Relaxed surfaces of AlRhF6 (R-3)

Miller indices refer to the conventional cell with roughly a = 4.9 Å, c = 13.0 Å. A slab's termination, or an adsorbate's site, needn't be the most stable one. Unless it was free, the lattice is the bulk crystal's, which may come from another functional.

A (01-12) slab (3 Al, 18 F and 3 Rh atoms), relaxed in r2SCAN:
24
Lattice="4.8499 0 0 0 5.1843 0 0 0 25.1299" pbc="T T F"
F 1.852 2.452 7.143
F 3.447 4.258 8.427
F 4.037 1.476 8.454
Rh 2.437 2.593 8.913
Al 4.759 0.022 9.132
F 1.437 0.898 9.317
F 0.823 3.708 9.312
F 4.11 0.162 10.741
F 3.078 2.757 10.906
F 0.957 1.969 12.041
F 1.583 4.448 12.036
Rh 0 0.324 12.565
Al 2.425 2.916 12.565
F 3.267 1.384 13.093
F 3.893 3.863 13.089
F 1.772 3.075 14.224
F 0.74 0.486 14.389
F 4.027 2.124 15.818
F 3.413 4.934 15.813
Al 0.09 0.625 15.998
Rh 2.413 3.238 16.217
F 1.403 1.574 16.702
F 0.813 4.356 16.676
F 2.998 3.379 17.987

A (01-12) slab with CO added as an adsorbate (6 Al, 1 C, 36 F, 1 O and 6 Rh atoms), relaxed in r2SCAN with the first 34 atoms held:
50
Lattice="4.8499 5.1843 0 -4.8499 5.1843 0 0 0 25.1299" pbc="T T F"
F 1.852 2.452 5.893
F 1.852 7.637 5.893
F -0.813 1.476 7.204
F -1.403 4.258 7.177
F 3.447 4.258 7.177
F -0.813 6.66 7.204
Rh -2.413 2.593 7.663
Rh -2.413 7.778 7.663
Al -0.09 5.207 7.882
Al 4.759 5.207 7.882
F 0.823 3.708 8.062
F -3.413 6.082 8.067
F 1.437 6.082 8.067
F 0.823 8.892 8.062
F -0.74 5.346 9.491
F 4.11 5.346 9.491
F -1.772 2.757 9.656
F -1.772 7.941 9.656
F 0.957 1.969 10.791
F -3.267 4.448 10.786
F 1.583 4.448 10.786
F 0.957 7.153 10.791
Rh 0 0.324 11.315
Al -2.425 2.916 11.315
Al 2.425 2.916 11.315
Rh 0 5.508 11.315
F -0.957 3.863 11.839
F -1.583 6.568 11.843
F 3.267 6.568 11.843
F -0.957 9.047 11.839
F 1.772 3.075 12.974
F 1.772 8.259 12.974
F -4.11 5.67 13.139
F 0.74 5.67 13.139
F -1.426 4.929 14.428
F -0.777 7.351 14.447
F -0.784 2.138 14.557
F 3.439 4.944 14.551
Al 0.112 0.632 14.735
Al 0.072 5.826 14.815
Rh 2.458 3.234 14.917
Rh -2.402 3.258 14.917
F 1.45 1.568 15.426
F 0.862 4.328 15.384
F -4.005 4.364 15.411
F 1.475 6.776 15.411
F 3.079 3.334 16.692
F -1.789 3.457 16.688
C -0.609 5.953 16.933
O -0.811 5.988 18.032

A (01-12) slab with CO added as an adsorbate (6 Al, 1 C, 36 F, 1 O and 6 Rh atoms), relaxed in r2SCAN with the first 34 atoms held:
50
Lattice="4.8499 5.1843 0 -4.8499 5.1843 0 0 0 25.1299" pbc="T T F"
F 1.852 2.452 5.893
F 1.852 7.637 5.893
F -0.813 1.476 7.204
F -1.403 4.258 7.177
F 3.447 4.258 7.177
F -0.813 6.66 7.204
Rh -2.413 2.593 7.663
Rh -2.413 7.778 7.663
Al -0.09 5.207 7.882
Al 4.759 5.207 7.882
F 0.823 3.708 8.062
F -3.413 6.082 8.067
F 1.437 6.082 8.067
F 0.823 8.892 8.062
F -0.74 5.346 9.491
F 4.11 5.346 9.491
F -1.772 2.757 9.656
F -1.772 7.941 9.656
F 0.957 1.969 10.791
F -3.267 4.448 10.786
F 1.583 4.448 10.786
F 0.957 7.153 10.791
Rh 0 0.324 11.315
Al -2.425 2.916 11.315
Al 2.425 2.916 11.315
Rh 0 5.508 11.315
F -0.957 3.863 11.839
F -1.583 6.568 11.843
F 3.267 6.568 11.843
F -0.957 9.047 11.839
F 1.772 3.075 12.974
F 1.772 8.259 12.974
F -4.11 5.67 13.139
F 0.74 5.67 13.139
F -0.795 2.154 14.493
F -1.422 4.937 14.544
F 3.415 4.927 14.478
F -0.802 7.312 14.555
Al 0.101 5.811 14.738
Al 0.075 0.634 14.79
Rh -2.415 3.241 14.934
Rh 2.432 3.24 14.935
F 1.456 1.569 15.406
F -4.018 4.329 15.382
F 0.831 4.358 15.418
F 1.425 6.758 15.439
F -1.838 3.405 16.717
F 3.01 3.368 16.72
O -0.621 0.789 16.824
C 3.778 6.039 17.862
